Relaxed structures from a DFT study of HI adsorbed on Si(100)-(2×1), with one OH and one H on each dimer, and every OH on the same side of the row

They can include metastable forms and reference structures, such as a clean host or a free molecule. Learned potentials proposed many of the starting structures, and made any amorphous part.

A slab (H25IO4Si56), relaxed in r2SCAN+rVV10 with the first 32 atoms held:
86
Lattice="10.8715 0 0 0 10.8715 0 0 0 28" pbc="T T F"
H 0.806 0.806 5.006
H 6.239 0.804 5
H 1.912 1.912 5.006
H 7.35 1.914 5
H 3.524 3.524 5.006
H 8.957 3.522 5
H 4.63 4.63 5.006
H 10.068 4.632 5
H 0.804 6.239 5
H 6.242 6.242 5.006
H 7.348 7.348 5.006
H 1.914 7.35 5
H 3.522 8.957 5
H 8.959 8.959 5.006
H 4.632 10.068 5
H 10.066 10.066 5.006
Si 0 0 5.928
Si 5.436 0 5.928
Si 2.718 2.718 5.928
Si 8.154 2.718 5.928
Si 0 5.436 5.928
Si 5.436 5.436 5.928
Si 2.718 8.154 5.928
Si 8.154 8.154 5.928
Si 4.077 1.359 7.287
Si 9.513 1.359 7.287
Si 1.359 4.077 7.287
Si 6.795 4.077 7.287
Si 4.077 6.795 7.287
Si 9.513 6.795 7.287
Si 1.359 9.513 7.287
Si 6.795 9.513 7.287
Si 8.128 0.02 8.646
Si 5.452 2.685 8.644
Si 10.854 2.742 8.645
Si 8.189 5.418 8.64
Si 2.693 5.456 8.643
Si 0.011 8.128 8.645
Si 5.413 8.183 8.642
Si 2.743 10.863 8.645
Si 1.367 1.373 9.934
Si 4.057 4.054 9.919
Si 6.815 6.811 9.906
Si 9.497 9.503 9.929
Si 6.786 1.349 10.085
Si 9.525 4.083 10.081
Si 1.348 6.787 10.076
Si 4.083 9.53 10.078
Si 5.485 5.391 11.167
Si 0.025 10.841 11.214
Si 2.702 2.732 11.3
Si 8.135 8.162 11.284
Si 2.705 8.17 11.439
Si 5.431 0.002 11.515
Si 8.167 2.708 11.451
Si 0.007 5.433 11.506
Si 4.18 6.715 12.567
Si 9.599 1.264 12.654
Si 6.745 4.132 12.699
Si 9.447 6.873 12.742
Si 1.301 9.582 12.733
Si 3.996 1.43 12.77
Si 1.392 4.004 12.832
Si 6.846 9.45 12.813
Si 3.308 4.955 13.829
Si 7.66 5.916 13.931
Si 5.898 7.567 13.911
Si 10.375 8.666 13.949
Si 2.207 0.494 13.985
Si 0.439 2.152 14
Si 4.974 3.22 13.953
Si 8.681 10.404 13.965
H 7.986 5.545 15.341
H 10.754 8.296 15.346
H 2.574 0.064 15.363
H 5.375 2.923 15.354
O 3.085 5.757 15.406
O 5.135 7.687 15.418
O 8.285 0.047 15.486
O 10.577 2.37 15.464
H 3.778 6.43 15.623
H 8.849 0.753 15.83
H 5.617 8.092 16.146
H 0.319 2.675 16.167
H 2.906 5.039 16.186
I 2.506 3.252 17.18

A slab (H25IO4Si56), relaxed in r2SCAN+rVV10 with the first 32 atoms held:
86
Lattice="10.8715 0 0 0 10.8715 0 0 0 28" pbc="T T F"
H 0.806 0.806 5.006
H 6.239 0.804 5
H 1.912 1.912 5.006
H 7.35 1.914 5
H 3.524 3.524 5.006
H 8.957 3.522 5
H 4.63 4.63 5.006
H 10.068 4.632 5
H 0.804 6.239 5
H 6.242 6.242 5.006
H 7.348 7.348 5.006
H 1.914 7.35 5
H 3.522 8.957 5
H 8.959 8.959 5.006
H 4.632 10.068 5
H 10.066 10.066 5.006
Si 0 0 5.928
Si 5.436 0 5.928
Si 2.718 2.718 5.928
Si 8.154 2.718 5.928
Si 0 5.436 5.928
Si 5.436 5.436 5.928
Si 2.718 8.154 5.928
Si 8.154 8.154 5.928
Si 4.077 1.359 7.287
Si 9.513 1.359 7.287
Si 1.359 4.077 7.287
Si 6.795 4.077 7.287
Si 4.077 6.795 7.287
Si 9.513 6.795 7.287
Si 1.359 9.513 7.287
Si 6.795 9.513 7.287
Si 8.134 0.024 8.643
Si 5.459 2.71 8.643
Si 10.849 2.736 8.646
Si 8.169 5.404 8.642
Si 2.697 5.465 8.645
Si 0.037 8.137 8.641
Si 5.408 8.175 8.644
Si 2.728 10.843 8.646
Si 1.341 1.342 9.932
Si 4.084 4.096 9.928
Si 6.773 6.773 9.917
Si 9.539 9.53 9.914
Si 6.798 1.37 10.069
Si 9.509 4.071 10.079
Si 1.377 6.812 10.088
Si 4.058 9.498 10.082
Si 2.744 2.69 11.202
Si 8.204 8.106 11.165
Si 5.408 5.461 11.299
Si 10.864 10.87 11.302
Si 5.418 0.01 11.433
Si 0.017 5.433 11.446
Si 8.154 2.712 11.492
Si 2.72 8.158 11.538
Si 1.45 3.989 12.639
Si 6.894 9.429 12.561
Si 4.008 1.421 12.719
Si 6.717 4.137 12.731
Si 9.474 6.858 12.701
Si 9.558 1.301 12.803
Si 1.297 9.595 12.796
Si 4.107 6.727 12.864
Si 6.054 7.654 13.826
Si 0.514 2.273 13.947
Si 4.938 3.197 13.947
Si 7.7 5.913 13.918
Si 8.601 10.297 13.905
Si 2.21 0.551 13.965
Si 3.173 4.848 13.995
Si 10.359 8.644 13.957
H 5.312 2.805 15.338
H 8.035 5.617 15.341
H 2.593 0.277 15.375
H 10.629 8.262 15.372
O 7.819 10.433 15.403
O 0.107 2.797 15.465
O 2.553 4.984 15.517
O 5.939 8.331 15.471
H 6.483 9.144 15.622
H 0.712 3.455 15.834
H 4.952 8.382 15.892
H 2.662 5.855 15.958
H 8.315 10.808 16.138
I 2.943 8.222 16.393
